Relaxed surfaces of PdAsSe (P213)

Miller indices refer to the conventional cell with roughly a = 6.1 Å. A slab's termination, or an adsorbate's site, needn't be the most stable one. Unless it was free, the lattice is the bulk crystal's, which may come from another functional.

A (100) slab (8 As, 8 Pd and 8 Se atoms), relaxed in PBEsol:
24
Lattice="6.0769 0 0 0 6.0769 0 0 0 24.8298" pbc="T T F"
Se 0.692 2.244 7.142
As 3.627 3.759 7.168
Pd 1.443 4.516 7.95
Pd 4.431 1.586 7.984
Se 5.147 5.225 8.411
As 2.137 0.813 8.458
As 5.392 2.242 10.193
Se 2.361 3.815 10.227
Pd 1.602 1.481 10.875
Pd 4.714 4.513 10.958
Se 3.983 0.814 11.604
As 0.932 5.251 11.588
Se 0.944 2.224 13.225
As 3.97 3.864 13.242
Pd 1.676 4.602 13.871
Pd 4.641 1.558 13.955
As 2.353 0.796 14.637
Se 5.399 5.3 14.602
As 5.175 2.226 16.372
Se 2.109 3.89 16.419
Pd 1.393 1.453 16.846
Pd 4.482 4.599 16.88
Se 3.73 0.795 17.688
As 0.589 5.357 17.661

A (201) slab (16 As, 16 Pd and 16 Se atoms), relaxed in PBEsol:
48
Lattice="6.0769 0 0 0 13.5883 0 0 0 27.0266" pbc="T T F"
Se 2.363 3.404 7.202
Pd 4.572 3.549 8.281
As 0.882 3.881 8.958
Se 0.803 0.278 9.108
As 5.476 7.237 9.194
Pd 1.566 6.217 9.607
As 3.679 1.835 9.738
Pd 4.52 13.155 9.685
Se 3.944 5.427 9.757
Se 2.331 8.608 9.796
As 2.312 12.119 9.83
Pd 1.426 2.175 10.736
Pd 4.653 8.773 10.879
As 0.879 9.182 11.648
Se 5.132 2.402 11.668
Se 0.689 5.763 11.918
As 5.309 12.48 11.851
Pd 1.528 11.578 12.144
Pd 4.416 4.807 12.261
As 2.111 3.862 12.447
Se 3.883 10.602 12.441
Se 2.161 0.402 12.53
As 3.758 7.177 12.592
Pd 4.532 0.634 13.477
Pd 1.494 7.519 13.55
As 0.72 0.976 14.434
Se 5.2 7.751 14.496
As 5.15 4.291 14.579
Se 0.845 11.139 14.586
Pd 1.378 3.346 14.766
Pd 4.566 10.163 14.882
Se 3.727 2.39 15.109
As 2.27 9.262 15.176
Se 2.094 5.75 15.358
As 3.918 12.559 15.378
Pd 1.614 12.968 16.148
Pd 4.464 5.978 16.29
As 5.35 9.623 17.197
Se 5.369 13.133 17.231
Se 0.905 2.726 17.269
As 0.64 6.318 17.289
Pd 1.481 8.586 17.341
Pd 4.604 1.936 17.42
As 2.437 0.916 17.833
Se 3.841 7.875 17.919
As 3.921 4.272 18.069
Pd 1.534 4.604 18.745
Se 5.402 4.749 19.825
